Relaxed structures: amorphous SiO2/HfO2 with an oxide layer of 50% Gd and 50% Sr

Each slab has the added oxide between SiO2 below and HfO2 above. Learned potentials melted, quenched and relaxed it. DFT then relaxed only its middle, for up to 12 steps.

A slab (Gd4Hf24O106Si24Sr4), relaxed in r2SCAN:
162
Lattice="10.5 0 0 0 10.5 0 0 0 29" pbc="T T F"
O 8.869 8.301 5.341
O 10.175 5.834 5.462
O 0.759 0.532 5.599
O 0.396 3.266 5.644
O 6.502 7.397 5.588
O 6.655 10.052 5.591
O 6.299 2.237 5.728
O 8.28 4 5.743
O 0.887 8.255 5.903
Si 10.03 7.358 6.029
Si 7.415 8.677 5.986
Si 9.808 4.388 6.137
O 5.803 4.938 6.14
Si 6.811 3.659 6.334
Si 0.844 1.93 6.449
Si 6.358 0.833 6.572
Si 0.954 9.727 6.584
Si 6.037 6.415 6.784
O 2.39 1.992 7.012
O 4.859 0.7 7.288
O 2.43 9.941 7.252
O 4.779 7.23 7.425
O 7.738 0.859 7.471
O 10.222 1.77 7.649
O 9.678 7.114 7.592
O 7.6 8.695 7.628
O 10.159 9.803 7.606
Si 3.263 0.778 7.723
O 9.866 4.404 7.752
O 6.827 3.411 7.931
O 7.197 6.24 7.942
Si 9.21 0.554 8.118
Si 8.287 7.394 8.36
O 2.878 5.903 8.493
O 4.265 3.652 8.75
Si 3.914 7.117 8.768
Si 0.069 5.031 9.143
O 2.867 8.254 9.148
Si 5.853 3.443 9.207
O 1.372 3.996 9.259
Si 2.94 4.472 9.279
O 3.002 0.637 9.37
O 0.729 6.54 9.555
O 9.049 0.545 9.711
O 8.444 7.584 9.924
O 6.048 2.043 9.985
O 4.749 6.801 10.124
O 6.308 4.604 10.218
Si 1.694 7.679 10.174
O 9.375 5.12 10.261
O 1.046 9.15 10.399
Si 2.03 10.488 10.538
O 0.923 1.144 10.832
O 3.219 4.725 10.871
Si 9.804 0.873 11.116
Si 8.823 6.468 11.092
Si 3.881 6.144 11.361
O 2.564 7.133 11.502
O 5.035 0.478 11.641
Si 5.846 1.86 11.592
O 9.441 2.388 11.661
Si 6.388 4.779 11.844
O 7.362 6.199 11.82
O 2.731 10.118 11.97
O 5.343 3.297 12.188
O 9.694 7.181 12.202
O 9.516 10.27 12.205
O 7.19 1.422 12.398
O 5 5.71 12.469
O 7.64 4.023 12.7
Sr 7.47 9.054 12.702
Sr 1.307 2.909 12.837
Si 4.135 10.326 12.822
Si 8.305 2.529 12.866
O 4.825 8.986 13.38
O 0.778 4.992 13.582
Sr 0.46 8.934 13.64
O 3.931 0.941 13.945
O 8.993 2.27 14.239
Sr 8.887 5.793 14.247
O 1.227 1.231 14.587
Gd 4.72 4.486 14.643
O 8.551 8.494 14.714
O 6.185 2.969 15.09
O 3.24 6.254 15.068
O 2.806 3.408 15.201
O 6.196 6.146 15.205
Hf 1.404 5.4 15.36
O 0.332 7.12 15.385
Gd 4.441 7.98 15.398
Hf 2.906 1.418 15.579
O 10.229 4.125 15.905
Gd 10.067 1.754 16.041
O 2.935 9.626 16.082
O 0.041 9.961 16.336
Hf 9.397 8.296 16.485
Hf 6.424 2.665 16.934
O 8.589 6.429 16.948
O 4.633 1.411 17.041
O 5.003 4.53 17.044
Hf 6.621 6.005 17.133
O 7.933 1.338 17.249
O 1.646 1.233 17.311
O 5.546 7.722 17.288
O 7.666 4.171 17.448
O 1.16 5.495 17.482
Hf 1.682 9.613 17.616
Hf 9.646 4.733 17.725
O 8.143 9.056 17.911
O 0.333 8.175 18.11
O 10.227 2.899 18.32
O 2.825 8.135 18.582
Hf 8.129 0.18 18.82
Hf 4.452 4.423 18.944
Hf 4.464 1.307 19.01
O 5.727 2.849 19.014
Hf 1.268 6.694 19.027
Hf 1.183 1.95 19.137
O 3.034 2.866 19.124
O 5.902 5.833 19.261
Gd 4.867 8.056 19.287
O 2.725 0.235 19.443
O 6.109 0.01 19.478
O 10.048 0.407 19.466
O 10.056 5.607 19.532
O 2.956 5.606 19.604
O 1.081 1.61 21.164
O 4.585 1.606 21.163
O 8.089 1.609 21.168
O 1.085 6.861 21.176
O 4.587 6.856 21.173
O 8.092 6.859 21.172
O 1.088 4.334 21.372
O 4.585 4.33 21.361
O 8.09 4.332 21.367
O 1.089 9.581 21.364
O 4.59 9.579 21.358
O 8.093 9.581 21.361
Hf 2.839 0.196 21.643
Hf 6.341 0.197 21.647
Hf 9.84 0.2 21.65
Hf 2.838 5.448 21.659
Hf 6.337 5.447 21.653
Hf 9.839 5.45 21.66
Hf 4.585 2.858 22.749
Hf 1.087 2.858 22.754
Hf 8.087 2.861 22.754
Hf 1.09 8.114 22.759
Hf 4.591 8.112 22.753
Hf 8.092 8.113 22.754
O 2.835 1.565 23.115
O 6.337 1.565 23.12
O 9.837 1.568 23.124
O 2.839 6.819 23.13
O 6.342 6.817 23.124
O 9.839 6.82 23.134
O 2.839 4.007 23.186
O 6.334 4.007 23.177
O 9.837 4.009 23.186
O 2.842 9.262 23.177
O 6.341 9.259 23.175
O 9.841 9.264 23.181

A slab (Gd4Hf24O106Si24Sr4), relaxed in r2SCAN:
162
Lattice="10.5 0 0 0 10.5 0 0 0 29" pbc="T T F"
O 4.819 0.511 5.156
O 2.461 5.691 5.319
O 5.513 8.206 5.308
O 1.726 8.403 5.423
O 7.354 10.024 5.424
O 10.147 10.12 5.396
O 2.208 0.648 5.484
O 3.628 3.132 5.51
O 5.112 5.533 5.496
O 7.657 6.452 5.461
O 10.402 6.494 5.69
Si 3.611 1.467 5.832
Si 5.764 9.775 5.751
Si 3.704 4.766 5.922
Si 6.106 6.777 5.9
Si 1.202 9.896 5.902
Si 1.471 6.856 5.957
Si 8.765 9.824 6.24
Si 8.962 6.721 6.432
O 8.879 8.307 6.837
O 8.666 0.412 7.43
O 3.866 1.414 7.433
O 5.441 9.821 7.358
O 3.632 4.993 7.543
O 6.324 6.992 7.505
O 1.096 9.805 7.507
O 8.414 3.063 7.578
O 1.766 6.825 7.566
O 8.94 5.704 7.711
Si 5.03 0.634 8.25
Si 7.987 1.631 8.227
O 6.371 1.542 8.3
Si 3.048 6.274 8.388
Si 8.961 4.293 8.508
O 4.09 7.516 8.586
O 0.04 3.918 8.868
Si 5.693 7.255 8.984
Si 0.707 9.728 9.075
O 10.099 8.667 9.384
O 0.31 0.698 9.726
O 2.204 5.58 9.678
O 6.132 8.653 9.713
O 4.68 0.341 9.786
O 8.319 1.462 9.779
Si 1.189 4.31 9.976
O 8.377 4.39 10.043
O 2.083 9.379 9.951
O 5.981 6.125 10.056
O 2.016 3.063 10.547
Si 9.575 1.067 10.685
Si 5.414 9.704 10.694
Sr 0.173 7.363 11.133
O 0.199 4.834 11.232
Si 9.257 3.956 11.397
Si 2.651 9.76 11.418
O 9.808 2.449 11.49
O 4.16 9.162 11.578
O 6.566 10.209 11.702
O 2.516 0.812 11.845
O 9.2 10.432 11.772
Si 2.397 2.428 12.019
O 8.261 7.977 12.047
Gd 6.902 6.016 12.066
Si 7.92 9.577 12.328
O 3.843 3.07 12.399
O 1.748 8.84 12.43
O 8.368 4.392 12.626
O 5.129 5.329 12.989
O 1.4 2.85 13.216
O 10.166 6.485 13.431
Si 4.422 4.039 13.562
O 7.882 9.523 13.936
Si 1.724 8.66 14.082
Gd 0.902 4.862 14.186
Hf 9.021 7.837 14.224
O 2.162 7.095 14.336
O 7.425 6.551 14.427
O 0.207 8.995 14.525
O 5.3 3.141 14.609
O 3.24 4.59 14.655
O 2.675 9.789 14.736
Sr 0.766 1.097 15.189
O 5.015 7.802 15.3
Sr 7.877 3.082 15.726
O 0.095 3.527 15.737
Hf 3.573 6.584 15.709
O 8.928 0.786 15.789
Hf 6.658 6.77 16.207
Hf 4.25 3.36 16.35
O 8.9 7.757 16.309
Gd 4.296 9.87 16.252
O 5.065 5.527 16.566
O 3.312 1.596 16.657
O 0.415 5.91 16.737
O 6.101 0.513 17.02
O 3.007 7.96 16.983
Hf 8 10.387 17.143
O 5.946 3.126 17.229
O 2.746 4.455 17.318
O 7.631 5.348 17.261
Si 10.103 7.177 17.27
O 6.582 8.462 17.429
Hf 0.806 3.941 17.552
O 0.865 1.813 17.658
O 0.533 8.441 17.771
O 8.084 1.684 18.136
O 3.706 10.124 18.506
Hf 2.636 1.451 18.723
Hf 6.141 1.811 18.728
O 9.668 3.946 18.759
O 9.356 6.886 18.758
Hf 2.567 8.46 18.847
O 9.129 9.999 18.85
O 4.253 2.493 19.046
Hf 8.114 5.11 19.124
O 4.238 7.451 19.247
Sr 4.383 4.971 19.296
Hf 5.884 8.484 19.275
Gd 9.896 1.684 19.395
Hf 10.133 8.559 19.643
O 1.545 3.029 19.668
O 6.861 3.558 19.735
O 1.29 10.191 19.714
O 6.452 10.37 19.741
O 6.843 6.788 19.77
O 1.353 7.174 19.815
O 3.009 1.594 21.357
O 8.262 1.595 21.374
O 3.005 5.093 21.356
O 8.257 5.098 21.374
O 3.01 8.607 21.358
O 8.266 8.604 21.375
O 0.479 1.594 21.561
O 5.736 1.597 21.567
O 0.477 5.093 21.557
O 5.731 5.098 21.56
O 0.482 8.596 21.562
O 5.737 8.599 21.566
Hf 1.593 3.344 21.84
Hf 1.592 6.845 21.839
Hf 1.597 10.346 21.843
Hf 6.847 3.347 21.856
Hf 6.846 6.848 21.857
Hf 6.851 10.348 21.86
Hf 4.256 1.596 22.947
Hf 4.255 5.096 22.945
Hf 4.259 8.599 22.945
Hf 9.514 1.592 22.957
Hf 9.511 5.093 22.956
Hf 9.516 8.594 22.957
O 2.962 3.348 23.314
O 8.216 3.346 23.33
O 2.963 6.848 23.308
O 8.216 6.847 23.331
O 8.22 10.347 23.336
O 2.966 10.351 23.318
O 0.159 3.343 23.375
O 5.402 3.349 23.375
O 0.159 6.841 23.372
O 5.401 6.847 23.376
O 0.163 10.344 23.378
O 5.406 10.346 23.379

A slab (Gd4Hf24O106Si24Sr4), relaxed in r2SCAN:
162
Lattice="10.5 0 0 0 10.5 0 0 0 29" pbc="T T F"
O 3.032 5.545 5.34
O 3.666 2.724 5.417
O 1.016 7.548 5.375
O 8.821 7.913 5.642
O 10.329 9.98 5.566
O 4.324 0.111 5.802
O 6.169 8.656 5.765
O 1.853 0.997 5.948
O 6.963 6.157 6.005
Si 2.386 6.914 6.022
O 3.54 8.05 6.003
Si 10.304 8.427 6.044
O 9.912 2.078 6.062
Si 3.625 4.202 6.107
Si 3.38 1.358 6.269
Si 7.364 7.682 6.309
Si 4.714 9.126 6.346
Si 0.332 0.782 6.384
O 7.902 3.769 6.494
O 5.187 4.408 6.474
O 10.488 4.592 6.786
Si 9.413 3.357 6.929
Si 6.7 4.818 6.851
O 2.556 3.998 7.33
O 1.871 6.428 7.506
Si 1.29 4.928 7.742
O 10.494 8.426 7.674
O 3.558 1.579 7.876
O 7.48 7.823 7.908
O 4.841 9.188 7.948
O 0.295 0.471 7.988
O 9.469 2.91 8.49
O 6.757 5.049 8.463
Si 10.331 9.633 8.763
O 4.723 3.605 9.09
Si 3.907 2.178 9.299
O 0.943 4.957 9.309
Si 7.55 8.6 9.31
O 8.907 9.454 9.447
Si 5.041 9.81 9.444
O 6.654 9.952 9.49
Si 6.193 4.06 9.62
O 7.289 2.875 9.803
O 4.652 0.821 9.863
Si 8.927 3.162 9.986
O 0.828 9.456 10.038
O 2.694 2.449 10.346
O 9.155 4.742 10.452
O 7.109 7.654 10.546
Si 0.136 5.493 10.64
O 4.689 8.672 10.564
O 0 7.127 10.735
O 9.478 2.197 11.103
O 5.91 4.561 11.133
Si 0.358 8.606 11.371
Si 5.843 7.979 11.577
Sr 7.87 0.561 11.702
Si 2.978 1.97 11.89
O 2.908 0.353 11.957
O 0.82 4.995 11.973
O 4.541 2.427 12.106
O 9.695 9.314 12.215
Si 5.745 3.53 12.405
O 1.692 8.543 12.409
O 5.323 6.827 12.516
Sr 3.089 5.605 12.585
O 6.377 9.202 12.568
O 7.041 2.723 12.875
O 2.029 2.574 13.039
Sr 9.452 3.807 13.119
Si 2.647 9.712 13.069
O 5.109 4.332 13.644
O 4.011 9.094 13.622
Si 5.564 9.417 14.024
O 8.248 5.986 14.234
O 1.919 10.442 14.348
O 5.89 0.403 14.484
Sr 10.139 9.395 14.58
Gd 6.127 6.065 14.748
O 10.176 1.545 14.776
O 2.874 5.966 14.788
Hf 1.604 1.848 14.881
Gd 5.446 2.437 15.11
O 6.042 8.342 15.128
O 10.175 4.276 15.377
O 0.387 7.015 15.444
O 3.282 2.887 15.503
O 6.664 4.08 15.84
Hf 9.226 5.901 15.894
Si 1.926 6.543 15.896
O 2.563 7.906 16.497
Gd 9.588 2.672 16.699
O 8.867 9.681 16.687
O 7.593 6.793 16.839
O 1.345 2.2 17.003
O 1.853 5.362 17.16
Gd 6.697 8.952 17.293
O 7.602 1.942 17.354
O 4.95 2.493 17.424
Hf 3.109 3.528 17.402
O 4.646 10.338 17.495
O 8.536 4.597 17.649
O 4.689 4.96 17.569
Hf 6.545 3.849 17.813
O 1.262 9.945 17.807
Hf 3.22 8.983 17.991
O 10.322 7.012 18.068
Hf 9.906 8.975 18.133
O 5.001 7.848 18.208
O 9.966 2.107 18.892
O 8.199 8.187 18.901
Hf 1.222 1.102 18.99
Hf 4.791 1.141 19.033
O 2.955 2.247 18.981
Hf 8.405 6.215 18.965
Hf 1.288 5.998 19.102
Hf 4.548 6.208 19.122
Hf 8.048 1.368 19.231
O 2.719 7.423 19.227
O 6.522 5.358 19.422
O 6.569 10.433 19.42
O 6.474 2.575 19.529
O 2.948 4.87 19.55
O 3.096 10.316 19.613
O 9.941 10.256 19.64
O 10.051 5.133 19.684
O 1.254 0.987 21.23
O 4.761 0.989 21.225
O 8.264 0.983 21.234
O 1.25 6.234 21.23
O 4.76 6.234 21.226
O 8.256 6.233 21.23
O 1.254 3.71 21.419
O 4.757 3.713 21.419
O 8.255 3.706 21.419
O 1.258 8.962 21.422
O 4.762 8.964 21.41
O 8.264 8.959 21.421
Hf 3.005 4.83 21.712
Hf 6.508 4.83 21.713
Hf 10.004 4.829 21.712
Hf 3.011 10.081 21.708
Hf 6.515 10.082 21.708
Hf 10.011 10.082 21.719
Hf 1.257 2.245 22.811
Hf 4.758 2.247 22.808
Hf 8.257 2.245 22.815
Hf 1.255 7.496 22.811
Hf 4.758 7.499 22.803
Hf 8.257 7.494 22.812
O 3.013 0.957 23.176
O 6.509 0.958 23.178
O 10.012 0.956 23.191
O 3.006 3.398 23.239
O 6.506 3.399 23.243
O 10.005 3.397 23.239
O 3.006 6.209 23.176
O 6.509 6.208 23.182
O 10.005 6.205 23.182
O 3.012 8.649 23.233
O 6.506 8.649 23.234
O 10.008 8.647 23.247

A slab (Gd4Hf24O106Si24Sr4), relaxed in r2SCAN:
162
Lattice="10.5 0 0 0 10.5 0 0 0 29" pbc="T T F"
O 9.397 2.346 5.271
O 0.727 4.237 5.304
O 8.346 4.826 5.278
O 1.41 1.772 5.74
Si 9.644 3.925 5.672
O 10.32 10.194 5.761
O 3.377 3.662 5.948
O 6.551 6.678 5.884
Si 10.37 1.303 6.057
Si 1.814 3.294 6.151
O 2.364 9.515 6.265
Si 7.235 5.285 6.394
O 6.019 4.172 6.539
O 4.699 8.564 6.489
Si 0.819 9.331 6.716
O 4.219 6.012 6.809
Si 4.443 4.417 6.932
Si 5.361 7.169 6.876
O 0.429 7.787 7.045
O 9.6 4.135 7.259
Si 3.451 9.07 7.394
O 9.992 1.498 7.638
O 1.483 3.366 7.749
O 7.773 5.666 7.904
O 2.749 7.837 8.231
O 0.869 9.965 8.216
Si 0.24 4.218 8.378
Si 1.226 7.245 8.393
O 5.928 7.349 8.404
O 4.053 10.207 8.396
O 4.112 3.984 8.456
O 0.948 5.666 8.489
Si 10.428 0.563 8.891
Si 6.953 6.294 9.109
O 8.95 0.004 9.396
O 6.23 0.377 9.844
O 6.076 5.169 9.814
O 0.577 7.79 9.774
O 10.344 3.711 9.852
Si 4.625 4.532 9.907
Si 4.671 10.36 9.895
O 0.636 1.239 10.171
O 8.053 6.694 10.175
Si 7.728 0.019 10.457
O 2.342 3.131 10.579
O 3.751 0.938 10.666
O 3.666 5.594 10.662
Si 0.761 2.763 10.806
O 4.391 9.03 10.831
O 4.909 3.287 10.909
O 7.406 9.025 11.008
Si 3.614 2.413 11.28
Si 0.559 7.717 11.388
Si 8.328 6.279 11.715
O 8.207 0.87 11.76
O 1.515 6.447 11.851
O 9.674 7.144 12.037
O 0.898 9.116 12.024
Si 3.018 5.909 12.118
O 8.455 4.791 12.18
O 0.52 2.699 12.364
Si 4.175 8.777 12.432
Si 7.123 8.616 12.53
O 7.173 7.01 12.66
O 3.804 7.21 12.766
O 3.481 2.235 12.863
Gd 1.37 0.515 12.962
O 2.938 4.666 13.123
O 5.658 9.031 13.103
Si 8.342 0.522 13.405
O 3.262 9.702 13.367
O 8.136 9.376 13.507
Sr 10.486 5.168 13.633
Sr 6.983 3.663 13.748
O 9.835 0.793 13.967
O 7.117 1.284 14.085
Si 2.915 3.301 14.264
Sr 4.774 0.907 14.746
O 2.169 1.778 14.699
O 4.358 3.438 15.052
O 9.123 3.7 15.081
O 1.665 4.057 15.16
O 1.242 6.648 15.312
Gd 3.174 7.902 15.431
O 8.918 6.384 15.513
Gd 0.151 2.241 15.616
O 4.778 6.309 15.673
Sr 6.815 7.744 15.677
O 6.787 3.913 16.14
O 1.429 9.339 16.069
O 8.8 9.061 16.204
O 4.622 9.518 16.173
Hf 10.353 7.877 16.254
Hf 8.565 4.734 16.75
Hf 5.099 4.696 16.758
Hf 1.545 5.135 16.89
O 0.025 3.775 17.307
O 2.753 6.771 17.414
O 10.383 1.077 17.542
O 3.18 4.117 17.492
O 6.873 5.998 17.549
O 3.208 1.162 17.649
O 10.31 6.275 17.595
O 6.572 0.957 17.691
Hf 1.574 10.334 17.933
Gd 8.447 10.144 18.034
Hf 4.895 10.274 18.018
O 0.24 8.801 18.245
O 6.126 8.752 18.297
O 8.368 3.411 18.543
O 5.246 3.535 18.704
O 3.184 9.229 18.744
Hf 10.297 2.486 19.121
Hf 3.328 2.644 19.066
Hf 6.79 2.326 19.186
Hf 6.839 7.122 19.223
Hf 3.193 7.319 19.25
O 8.429 8.433 19.327
O 1.526 3.42 19.39
Hf 10.07 7.243 19.358
O 1.315 0.864 19.672
O 4.931 1.09 19.711
O 8.531 1.147 19.736
O 4.93 6.428 19.686
O 8.507 6.019 19.785
O 1.474 6.468 19.777
O 3.221 2.236 21.351
O 6.721 2.237 21.352
O 10.215 2.239 21.353
O 3.221 7.487 21.363
O 6.722 7.489 21.364
O 10.214 7.491 21.365
O 3.223 10.209 21.548
O 3.224 4.962 21.555
O 6.725 4.962 21.556
O 10.224 4.964 21.559
O 6.724 10.209 21.551
O 10.222 10.211 21.551
Hf 1.473 0.825 21.834
Hf 4.974 0.824 21.834
Hf 8.472 0.827 21.837
Hf 1.473 6.077 21.848
Hf 4.975 6.076 21.848
Hf 8.473 6.08 21.851
Hf 3.224 3.487 22.937
Hf 6.724 3.486 22.939
Hf 10.223 3.488 22.94
Hf 3.223 8.742 22.943
Hf 6.723 8.742 22.946
Hf 10.222 8.744 22.947
O 1.472 2.194 23.305
O 4.973 2.193 23.306
O 8.471 2.194 23.311
O 1.47 7.448 23.318
O 4.972 7.447 23.32
O 8.47 7.448 23.326
O 1.477 4.634 23.371
O 4.973 4.633 23.37
O 8.475 4.635 23.372
O 1.474 9.889 23.365
O 4.972 9.889 23.366
O 8.473 9.891 23.368

A slab (Gd4Hf24O106Si24Sr4), relaxed in r2SCAN:
162
Lattice="10.5 0 0 0 10.5 0 0 0 29" pbc="T T F"
O 6.332 1.3 5.043
O 9.19 0.723 5.064
O 3.861 0.31 5.207
O 1.359 10.039 5.29
O 3.289 8.157 5.47
O 3.444 5.372 5.623
Si 7.74 1.018 5.817
Si 10.483 0.13 5.935
Si 4.929 1.329 5.897
Si 2.856 9.693 5.852
O 4.402 2.863 5.977
Si 3.821 6.833 6.249
O 5.456 6.79 6.266
O 7.414 4.981 6.536
O 1.947 3.514 6.622
Si 3.469 4.04 6.572
O 8.003 7.577 6.632
O 7.447 10.14 6.599
O 0.426 1.409 6.805
O 7.867 2.301 6.804
O 9.841 3.925 6.77
O 9.927 9.384 6.808
Si 6.879 6.454 6.961
Si 0.567 2.962 7.196
Si 8.284 3.799 7.232
Si 8.409 9.022 7.237
O 5.157 0.792 7.43
O 3.045 9.826 7.483
O 3.082 6.84 7.727
O 3.98 4.497 8.077
O 5.314 8.679 8.251
Si 4.472 10.071 8.256
O 6.716 6.516 8.58
O 0.556 2.949 8.814
O 8.104 3.951 8.824
O 8.279 9.181 8.829
Si 3.498 5.849 8.935
Si 7.585 7.724 9.376
O 8.967 6.958 9.76
O 2.339 5.315 9.909
O 4.414 6.795 9.877
O 4.354 10.106 9.873
Si 4.966 8.361 10.051
Si 0.27 2.536 10.355
Si 7.942 3.603 10.402
O 6.556 8.143 10.56
O 9.19 2.558 10.703
O 0.755 1.016 10.815
O 6.498 3.215 10.841
Si 9.29 6.211 11.133
Sr 5.067 1.515 11.313
O 1.123 3.526 11.316
O 8.365 4.924 11.32
Si 1.663 5.074 11.362
O 0.341 6.038 11.386
O 4.384 8.479 11.651
O 7.074 0.439 11.863
Si 0.786 0.181 12.189
O 1.912 9.537 12.238
O 8.716 7.266 12.253
O 9.77 9.826 12.394
O 2.532 5.386 12.65
Si 3.524 9.347 12.717
Si 8.079 0.107 12.957
O 4.019 0.316 13.151
Sr 6.163 6.727 13.175
Si 9.255 8.42 13.199
O 0.74 1.192 13.468
O 7.904 9.154 13.754
O 8.662 1.203 13.979
O 3.628 8.419 14.043
O 10.293 7.792 14.249
Gd 2.739 6.464 14.554
Si 10.147 1.175 14.708
O 4.722 5.528 14.743
O 8.203 6.047 14.82
O 0.334 5.388 15.081
Si 9.685 6.5 15.188
O 10.425 10.28 15.446
Sr 3.757 10.477 15.614
O 10.123 2.429 15.69
Sr 8.055 3.79 15.991
O 6.088 2.57 16.31
Gd 4.494 4.023 16.394
O 2.311 8.292 16.384
O 2.811 2.335 16.541
Gd 1.115 3.857 16.537
O 2.658 5.526 16.645
O 9.765 7.284 16.645
Hf 0.543 8.906 16.742
O 4.276 0.284 18.064
O 0.699 10.413 18.113
O 0.383 5.15 18.173
O 4.73 5.513 18.206
Hf 2.87 6.792 18.224
O 8.16 0.21 18.297
Gd 6.275 1.559 18.35
O 8.264 2.833 18.326
O 7.859 5.469 18.284
O 4.53 8.01 18.334
O 0.933 2.617 18.491
O 4.381 2.965 18.523
O 0.916 7.814 18.533
O 7.891 7.99 18.514
Hf 2.825 1.68 18.595
Hf 9.715 1.374 18.82
Hf 9.553 6.654 18.76
Hf 6.251 6.763 18.847
O 2.62 5.33 19.645
Hf 4.383 9.471 19.786
O 2.605 0.088 19.922
Hf 7.932 4.093 19.917
Hf 0.869 4.179 19.928
Hf 7.92 9.451 19.917
O 6.143 10.427 19.941
Hf 4.446 4.291 20.001
Hf 0.987 9.317 19.985
O 6.222 5.305 20.224
O 9.754 10.48 20.249
O 2.677 2.903 20.345
O 6.254 2.85 20.291
O 9.617 5.25 20.256
O 9.687 8.011 20.33
O 2.738 8.098 20.28
O 9.707 2.756 20.359
O 6.141 8.031 20.375
O 0.943 1.133 21.951
O 4.439 1.134 21.953
O 7.941 1.134 21.952
O 0.943 6.385 21.956
O 4.44 6.383 21.956
O 7.939 6.385 21.956
O 0.94 3.655 22.144
O 4.441 3.656 22.149
O 7.941 3.656 22.147
O 0.94 8.905 22.147
O 4.443 8.908 22.145
O 7.939 8.905 22.15
Hf 2.69 2.538 22.437
Hf 6.19 2.539 22.437
Hf 9.69 2.538 22.436
Hf 2.691 7.788 22.44
Hf 6.189 7.787 22.442
Hf 9.69 7.788 22.441
Hf 0.941 5.121 23.535
Hf 4.44 5.122 23.538
Hf 7.941 5.122 23.535
Hf 0.941 10.373 23.533
Hf 4.442 10.373 23.534
Hf 7.941 10.371 23.535
O 2.689 1.162 23.909
O 6.191 1.156 23.904
O 9.69 1.158 23.905
O 2.69 6.412 23.912
O 6.188 6.407 23.912
O 9.691 6.409 23.91
O 2.688 3.97 23.963
O 6.191 3.967 23.966
O 9.691 3.968 23.964
O 2.692 9.222 23.962
O 6.19 9.216 23.971
O 9.691 9.218 23.967

A slab (Gd4Hf24O106Si24Sr4), relaxed in r2SCAN:
162
Lattice="10.5 0 0 0 10.5 0 0 0 29" pbc="T T F"
O 3.067 4.83 5.185
O 5.625 4.54 5.304
O 4.667 7.1 5.253
O 2.52 8.545 5.38
O 5.421 1.825 5.565
O 1.335 2.779 5.594
O 0.708 10.421 5.637
Si 4.436 5.567 5.699
O 0.04 7.7 5.714
O 4.965 9.688 5.697
O 9.241 5.176 5.825
Si 4.02 8.399 5.989
O 3.071 0.876 6.086
O 7.597 3.036 6.064
Si 1.106 8.886 6.097
Si 1.522 1.25 6.2
Si 5.995 3.208 6.169
Si 2.011 4.146 6.226
Si 4.64 0.647 6.331
Si 10.241 6.297 6.492
O 1.077 5.396 6.68
Si 8.636 4.002 6.794
O 4.352 5.691 7.319
O 9.753 3.099 7.535
O 2.792 3.655 7.58
O 3.855 8.33 7.619
O 1.115 1.322 7.745
O 5.402 3.393 7.694
O 1.316 8.785 7.724
O 5.012 0.699 7.915
O 9.558 6.74 7.912
O 7.817 4.798 7.95
Si 4.153 4.334 8.178
Si 10.461 2.067 8.553
Si 2.661 8.774 8.641
Si 8.626 5.834 8.88
O 9.331 1.13 9.223
Si 4.48 0.539 9.442
O 3.126 10.121 9.379
O 0.65 2.92 9.749
O 7.56 6.733 9.707
O 4.064 4.297 9.777
O 9.678 5.232 9.934
O 2.313 7.732 9.851
O 4.014 1.864 10.173
O 5.565 10.233 10.4
Si 8.798 1.391 10.736
O 7.843 2.637 10.998
Si 3.754 3.291 11.136
O 8.145 10.499 11.241
Si 7.216 6.818 11.277
Si 0.705 2.815 11.364
Si 2.006 7.643 11.437
Si 10.029 5.55 11.467
O 5.883 5.905 11.598
Si 6.648 9.936 11.609
O 10.148 1.595 11.715
O 2.258 2.606 11.748
O 0.742 6.602 11.712
O 6.917 8.309 11.746
O 3.415 4.754 12.006
O 0.045 4.149 12.07
O 8.511 6.049 12.069
O 1.528 9.027 12.109
O 3.449 7.267 12.16
O 4.891 2.803 12.255
Si 4.381 5.951 12.397
Gd 6.818 3.699 12.569
Sr 3.794 0.619 12.881
O 6.201 0.057 12.995
Si 0.981 9.326 13.694
O 1.29 0.423 13.81
Sr 8.899 0.762 13.882
O 4.985 5.74 13.89
O 9.915 9.002 13.962
O 7.885 3.038 14.242
O 1.98 8.444 14.613
O 0.531 3.727 14.99
Sr 1.425 5.938 15.017
O 5.189 8.132 15.077
Si 5.07 6.54 15.356
Gd 1.446 1.87 15.507
Sr 8.237 7.783 15.45
Gd 9.072 3.685 15.934
O 3.252 0.646 16.114
O 9.914 1.368 16.101
O 6.449 6.055 16.084
O 9.814 6.053 16.091
O 3.615 6.243 16.06
Gd 3.448 8.891 16.244
O 1.882 7.729 17.621
O 8.177 2.248 17.833
O 1.5 2.304 17.75
O 8.357 4.862 17.933
O 1.364 5.116 17.948
O 8.277 7.43 17.854
O 4.874 7.485 17.914
O 8.309 10.191 17.916
O 4.954 2.148 17.956
O 4.909 10.119 17.958
O 1.323 10.3 17.953
Hf 10.057 0.942 18.13
O 4.877 4.949 18.096
Hf 10.008 6.157 18.109
Hf 3.192 1.028 18.193
Hf 6.563 6.202 18.239
Hf 3.19 6.228 18.265
Hf 6.596 0.997 18.385
Hf 1.39 3.619 19.394
O 10.233 7.712 19.392
Hf 1.45 8.848 19.375
Hf 8.398 8.808 19.422
O 10.129 2.442 19.49
Hf 4.866 3.537 19.49
Hf 8.344 3.542 19.489
Hf 4.897 8.783 19.503
O 3.104 2.459 19.667
O 6.638 7.666 19.701
O 6.627 2.382 19.833
O 3.149 7.649 19.771
O 3.141 10.21 19.846
O 3.082 4.935 19.909
O 6.675 4.928 19.898
O 10.082 4.938 19.863
O 6.638 10.184 19.925
O 10.065 10.188 19.87
O 1.376 3.786 21.561
O 4.874 3.784 21.562
O 8.373 3.785 21.561
O 1.375 9.036 21.559
O 4.874 9.034 21.56
O 8.375 9.035 21.558
O 1.377 1.063 21.754
O 4.876 1.062 21.755
O 8.375 1.062 21.753
O 1.376 6.312 21.755
O 4.875 6.31 21.757
O 8.376 6.311 21.753
Hf 3.124 5.198 22.046
Hf 6.625 5.198 22.046
Hf 10.126 5.198 22.045
Hf 3.125 10.449 22.044
Hf 6.625 10.449 22.043
Hf 10.126 10.449 22.042
Hf 1.376 2.534 23.143
Hf 4.876 2.533 23.145
Hf 8.375 2.533 23.144
Hf 1.376 7.785 23.144
Hf 4.877 7.784 23.145
Hf 8.376 7.784 23.141
O 3.123 3.829 23.521
O 6.625 3.83 23.52
O 10.125 3.827 23.517
O 3.123 9.079 23.518
O 6.626 9.079 23.517
O 10.124 9.078 23.515
O 3.126 1.387 23.568
O 6.625 1.388 23.568
O 10.125 1.387 23.567
O 3.125 6.637 23.57
O 6.627 6.639 23.567
O 10.126 6.637 23.569
